Relaxed point defects in GeSi7 (I213)

Each is one defect in a periodic cell, named by the atoms that it adds and removes. Nearby atoms may have rearranged, and its site needn't be the most stable one. Unless it was free, the lattice is the bulk crystal's, which may come from another functional.

One interstitial Ge atom (Ge9Si56, charge -2), loosely relaxed in r2SCAN:
65
Lattice="0 0 -10.9374 0 10.9374 0 10.9374 0 0" pbc="T T T"
Si 5.456 5.518 -10.928
Si 5.493 10.892 -10.902
Ge 0.467 2.085 -10.464
Si 6.839 1.345 -9.553
Si 4.132 4.124 -9.557
Ge 9.486 4.162 -9.556
Si 1.376 6.814 -9.585
Si 6.818 6.871 -9.58
Si 4.128 9.514 -9.571
Si 9.57 9.543 -9.558
Ge 2.336 2.02 -8.647
Si 10.927 8.158 -8.253
Si 5.445 2.676 -8.201
Si 2.725 5.459 -8.215
Si 8.065 5.507 -8.194
Si 5.469 8.181 -8.201
Si 8.21 10.924 -8.205
Si 10.887 2.771 -8.142
Si 2.882 10.78 -8.094
Si 4.19 1.278 -6.754
Si 9.574 1.342 -6.825
Si 1.381 4.098 -6.819
Si 6.804 4.073 -6.843
Si 4.105 6.802 -6.846
Ge 9.56 6.804 -6.835
Ge 1.357 9.514 -6.81
Si 6.853 9.56 -6.839
Si 2.741 2.678 -5.489
Si 8.209 2.725 -5.49
Si 5.432 5.414 -5.491
Si 2.732 8.119 -5.464
Si 8.209 8.219 -5.474
Si 10.92 0.005 -5.447
Si 0.014 5.46 -5.44
Si 5.546 10.917 -5.438
Si 1.365 1.363 -4.104
Si 6.858 1.378 -4.113
Si 4.065 4.089 -4.113
Si 9.592 4.09 -4.113
Si 1.363 6.834 -4.095
Ge 6.835 6.807 -4.099
Ge 4.108 9.548 -4.091
Si 9.568 9.567 -4.094
Si 5.461 2.724 -2.792
Si 2.709 5.474 -2.771
Si 8.157 10.914 -2.772
Si 10.918 2.697 -2.749
Si 8.256 5.446 -2.734
Si -0.001 8.193 -2.741
Si 5.456 8.167 -2.68
Si 2.684 10.923 -2.737
Ge 4.128 1.331 -1.374
Si 9.512 1.285 -1.436
Si 1.354 4.111 -1.403
Ge 6.828 4.099 -1.354
Si 4.086 6.804 -1.367
Si 9.587 6.839 -1.368
Si 1.381 9.53 -1.365
Si 6.84 9.55 -1.358
Si 2.804 2.814 -0.056
Si 10.847 10.81 -0.099
Si 8.194 2.653 -0.016
Si 0.004 5.477 -0.03
Si 2.737 8.166 -0.008
Si 8.211 8.191 -0.004

One interstitial Ge atom (Ge9Si56, charge +1, atomic moments summing to 0.3 μB), loosely relaxed in r2SCAN:
65
Lattice="0 0 -10.9374 0 10.9374 0 10.9374 0 0" pbc="T T T"
Si 5.412 5.503 -10.933
Si 8.172 8.184 -10.934
Ge 4.096 1.395 -9.663
Ge 1.243 1.37 -9.572
Ge 9.518 4.115 -9.573
Si 6.785 6.85 -9.572
Si 1.319 6.853 -9.571
Si 4.08 9.504 -9.573
Si 9.527 9.56 -9.578
Si 6.857 1.349 -9.542
Si 4.054 4.183 -9.539
Si 10.887 8.203 -8.252
Si 2.655 5.498 -8.189
Si 8.12 5.487 -8.206
Si 5.434 8.182 -8.185
Si 2.679 10.867 -8.158
Si 8.186 10.906 -8.19
Si 5.498 2.811 -8.129
Si 10.864 2.755 -8.137
Si 4.064 1.375 -6.794
Si 9.516 1.367 -6.812
Si 1.33 4.107 -6.825
Si 6.839 4.152 -6.769
Si 4.057 6.831 -6.832
Ge 9.539 6.84 -6.831
Ge 1.268 9.525 -6.754
Si 6.797 9.572 -6.843
Si 5.459 0.008 -5.49
Si 2.672 2.738 -5.461
Si 5.392 5.465 -5.472
Si 8.165 8.248 -5.468
Si 10.854 0.02 -5.423
Si 8.175 2.731 -5.45
Si 10.918 5.445 -5.447
Si 2.686 8.14 -5.449
Si 1.31 1.379 -4.1
Si 6.803 1.368 -4.116
Si 4.048 4.102 -4.116
Si 9.543 4.099 -4.096
Si 1.321 6.826 -4.09
Ge 6.8 6.843 -4.096
Ge 4.06 9.575 -4.108
Si 9.533 9.573 -4.088
Si 5.456 2.764 -2.811
Si 2.694 5.475 -2.751
Si 8.164 10.934 -2.761
Si 10.882 2.724 -2.741
Si 8.209 5.471 -2.73
Si 5.411 8.194 -2.703
Si 10.895 8.196 -2.745
Si 2.62 10.913 -2.749
Ge 4.08 1.369 -1.451
Si 9.522 1.352 -1.388
Ge 6.799 4.104 -1.36
Si 1.255 4.184 -1.427
Si 4.048 6.835 -1.362
Si 9.539 6.855 -1.367
Si 1.308 9.549 -1.366
Si 6.878 9.505 -1.423
Si 2.615 2.872 -0.058
Si 8.17 2.688 -0.015
Si 10.899 5.515 -0.017
Si 2.674 8.19 -0.011
Si 5.551 10.807 -0.032
Si 10.851 10.888 -0.048

One interstitial Ge atom (Ge9Si56, charge -1, atomic moments summing to 0.3 μB), loosely relaxed in r2SCAN:
65
Lattice="0 0 -10.9374 0 10.9374 0 10.9374 0 0" pbc="T T T"
Si 5.462 5.499 -10.923
Si 5.498 10.885 -10.909
Ge 0.482 2.107 -10.461
Si 6.838 1.34 -9.557
Ge 9.483 4.15 -9.575
Si 1.375 6.82 -9.584
Si 6.818 6.865 -9.576
Si 4.125 9.516 -9.574
Si 9.565 9.545 -9.563
Si 4.133 4.116 -9.542
Ge 2.317 2.063 -8.646
Si 10.926 8.165 -8.252
Si 5.463 2.681 -8.193
Si 2.726 5.462 -8.21
Si 8.078 5.493 -8.193
Si 5.469 8.186 -8.201
Si 8.207 10.919 -8.204
Si 10.863 2.794 -8.119
Si 2.878 10.794 -8.1
Si 4.191 1.284 -6.756
Si 9.564 1.338 -6.819
Si 1.389 4.099 -6.81
Si 6.808 4.073 -6.835
Si 4.105 6.81 -6.844
Ge 9.566 6.801 -6.837
Ge 1.354 9.519 -6.816
Si 6.852 9.555 -6.838
Si 2.745 2.681 -5.479
Si 8.208 2.725 -5.482
Si 5.434 5.417 -5.488
Si 2.731 8.128 -5.465
Si 8.212 8.216 -5.476
Si 0.016 5.451 -5.434
Si 5.546 10.912 -5.438
Si 10.919 10.936 -5.445
Si 1.363 1.36 -4.105
Si 6.854 1.375 -4.113
Si 4.071 4.087 -4.112
Si 9.587 4.086 -4.109
Si 1.364 6.833 -4.093
Ge 6.834 6.811 -4.1
Ge 4.109 9.544 -4.093
Si 9.565 9.56 -4.096
Si 5.464 2.722 -2.792
Si 10.916 2.694 -2.751
Si 2.715 5.466 -2.768
Si 8.153 10.905 -2.776
Si 8.254 5.449 -2.734
Si 0 8.194 -2.741
Si 5.455 8.165 -2.679
Si 2.685 10.916 -2.74
Ge 4.131 1.323 -1.383
Si 9.506 1.28 -1.442
Si 1.344 4.107 -1.409
Ge 6.828 4.094 -1.363
Si 4.087 6.799 -1.362
Si 9.584 6.842 -1.369
Si 1.378 9.531 -1.368
Si 6.84 9.542 -1.362
Si 2.822 2.832 -0.082
Si 10.85 10.818 -0.095
Si 8.187 2.648 -0.023
Si 0.006 5.478 -0.029
Si 2.738 8.171 -0.009
Si 8.208 8.19 -0.003

One interstitial Si atom (Ge8Si57, charge -2), loosely relaxed in r2SCAN:
65
Lattice="0 0 -10.9374 0 10.9374 0 10.9374 0 0" pbc="T T T"
Si 5.45 5.512 -10.926
Si 5.498 10.887 -10.9
Ge 0.471 2.068 -10.456
Si 6.841 1.347 -9.552
Si 1.378 6.818 -9.581
Si 6.809 6.871 -9.58
Si 4.117 9.529 -9.566
Si 9.565 9.538 -9.557
Si 4.124 4.115 -9.547
Ge 9.506 4.153 -9.542
Si 2.325 2.036 -8.677
Si 10.929 8.161 -8.25
Si 5.444 2.679 -8.2
Si 2.728 5.461 -8.213
Si 8.069 5.508 -8.198
Si 5.463 8.189 -8.201
Si 8.211 10.925 -8.204
Si 10.93 2.747 -8.142
Si 2.839 10.837 -8.138
Si 4.161 1.294 -6.781
Si 9.585 1.337 -6.825
Si 1.394 4.089 -6.826
Si 6.807 4.076 -6.844
Si 4.108 6.805 -6.843
Ge 9.56 6.806 -6.833
Ge 1.364 9.527 -6.818
Si 6.85 9.563 -6.837
Si 2.743 2.681 -5.486
Si 8.215 2.724 -5.492
Si 5.433 5.412 -5.488
Si 2.733 8.124 -5.468
Si 8.209 8.221 -5.473
Si 5.528 10.928 -5.457
Si 10.923 0.001 -5.441
Si 0.015 5.452 -5.447
Si 1.367 1.365 -4.101
Si 6.849 1.378 -4.121
Si 4.066 4.09 -4.106
Si 9.595 4.089 -4.111
Si 1.361 6.833 -4.102
Ge 6.834 6.808 -4.099
Ge 4.111 9.552 -4.096
Si 9.568 9.564 -4.092
Si 5.461 2.725 -2.784
Si 2.705 5.475 -2.767
Si 8.153 10.914 -2.777
Si 10.922 2.699 -2.744
Si 8.255 5.445 -2.734
Si 5.454 8.168 -2.681
Si 10.936 8.186 -2.741
Si 2.687 10.921 -2.735
Ge 4.128 1.327 -1.363
Si 9.509 1.287 -1.439
Si 1.362 4.1 -1.387
Si 4.085 6.805 -1.366
Si 9.589 6.831 -1.364
Si 1.382 9.525 -1.369
Si 6.841 9.547 -1.36
Ge 6.833 4.099 -1.347
Si 10.839 10.8 -0.106
Si 8.204 2.655 -0.008
Si 2.804 2.791 -0.02
Si 0.009 5.475 -0.024
Si 2.738 8.169 -0.006
Si 8.208 8.186 -0.005

One interstitial Si atom (Ge8Si57, charge +1, atomic moments summing to 0.3 μB), loosely relaxed in r2SCAN:
65
Lattice="0 0 -10.9374 0 10.9374 0 10.9374 0 0" pbc="T T T"
Si 5.407 5.515 -10.935
Si 8.175 8.188 -10.935
Ge 1.258 1.365 -9.566
Si 4.111 1.358 -9.628
Ge 9.515 4.108 -9.572
Si 1.313 6.853 -9.57
Si 6.787 6.853 -9.573
Si 4.075 9.517 -9.574
Si 9.528 9.566 -9.577
Si 6.834 1.346 -9.543
Si 4.055 4.186 -9.54
Si 10.884 8.206 -8.25
Si 5.469 2.804 -8.168
Si 2.655 5.507 -8.193
Si 8.117 5.484 -8.207
Si 5.428 8.183 -8.189
Si 2.694 10.875 -8.174
Si 8.182 10.911 -8.195
Si 10.866 2.751 -8.135
Si 4.067 1.372 -6.817
Si 9.512 1.368 -6.813
Si 1.332 4.11 -6.829
Si 6.826 4.136 -6.785
Si 4.055 6.833 -6.829
Ge 9.535 6.839 -6.832
Ge 1.27 9.536 -6.759
Si 6.794 9.573 -6.848
Si 5.455 0.012 -5.495
Si 2.677 2.733 -5.472
Si 8.175 2.735 -5.451
Si 5.395 5.462 -5.477
Si 2.685 8.145 -5.451
Si 8.162 8.248 -5.47
Si 10.851 0.021 -5.424
Si 10.92 5.448 -5.448
Si 1.31 1.382 -4.101
Si 6.805 1.368 -4.121
Si 4.049 4.099 -4.119
Si 9.546 4.102 -4.095
Si 1.323 6.824 -4.088
Ge 6.799 6.843 -4.095
Ge 4.056 9.582 -4.107
Si 9.531 9.571 -4.09
Si 5.452 2.756 -2.809
Si 8.168 10.935 -2.763
Si 10.888 2.731 -2.735
Si 2.697 5.471 -2.747
Si 8.208 5.469 -2.73
Si 5.415 8.205 -2.704
Si 10.893 8.196 -2.743
Si 2.622 10.92 -2.745
Ge 4.078 1.369 -1.427
Si 9.522 1.354 -1.387
Ge 6.792 4.107 -1.36
Si 1.285 4.163 -1.406
Si 4.049 6.843 -1.37
Si 9.539 6.85 -1.368
Si 1.31 9.55 -1.368
Si 6.876 9.523 -1.418
Si 8.161 2.684 -0.015
Si 2.659 2.836 -0.015
Si 10.903 5.505 -0.018
Si 2.675 8.188 -0.01
Si 5.522 10.824 -0.021
Si 10.855 10.892 -0.047

One interstitial Si atom (Ge8Si57, charge -1, atomic moments summing to 0.3 μB), loosely relaxed in r2SCAN:
65
Lattice="0 0 -10.9374 0 10.9374 0 10.9374 0 0" pbc="T T T"
Si 5.456 5.494 -10.92
Si 5.503 10.881 -10.906
Ge 0.489 2.09 -10.453
Si 6.84 1.343 -9.556
Ge 9.501 4.14 -9.564
Si 1.377 6.822 -9.581
Si 6.812 6.865 -9.576
Si 4.115 9.531 -9.57
Si 9.56 9.541 -9.561
Si 4.125 4.106 -9.53
Si 2.3 2.076 -8.671
Si 10.927 8.168 -8.251
Si 5.464 2.683 -8.192
Si 2.729 5.464 -8.207
Si 8.082 5.493 -8.195
Si 5.464 8.193 -8.2
Si 8.208 10.92 -8.202
Si 10.903 2.773 -8.119
Si 2.838 10.85 -8.141
Si 4.165 1.299 -6.781
Si 9.574 1.334 -6.819
Si 1.402 4.092 -6.818
Si 6.812 4.075 -6.835
Si 4.108 6.813 -6.841
Ge 9.567 6.802 -6.836
Ge 1.36 9.533 -6.826
Si 6.849 9.559 -6.836
Si 2.745 2.684 -5.477
Si 8.213 2.726 -5.483
Si 5.434 5.415 -5.486
Si 2.731 8.134 -5.469
Si 8.212 8.217 -5.476
Si 5.529 10.922 -5.455
Si 0.019 5.445 -5.44
Si 10.921 10.932 -5.44
Si 1.364 1.361 -4.102
Si 6.846 1.375 -4.121
Si 4.071 4.087 -4.107
Si 9.591 4.086 -4.107
Si 1.363 6.833 -4.099
Ge 6.833 6.813 -4.101
Ge 4.111 9.548 -4.096
Si 9.566 9.556 -4.094
Si 5.464 2.722 -2.786
Si 2.712 5.466 -2.764
Si 8.148 10.903 -2.782
Si 10.919 2.695 -2.746
Si 8.253 5.448 -2.734
Si -0.001 8.188 -2.74
Si 5.454 8.166 -2.68
Si 2.688 10.916 -2.738
Ge 4.133 1.319 -1.372
Si 9.502 1.28 -1.447
Si 1.353 4.095 -1.393
Ge 6.832 4.095 -1.358
Si 4.087 6.8 -1.361
Si 9.586 6.834 -1.365
Si 1.379 9.527 -1.371
Si 6.841 9.539 -1.363
Si 10.841 10.809 -0.103
Si 8.194 2.651 -0.019
Si 2.821 2.809 -0.044
Si 0.013 5.474 -0.024
Si 2.739 8.173 -0.007
Si 8.207 8.184 -0.003
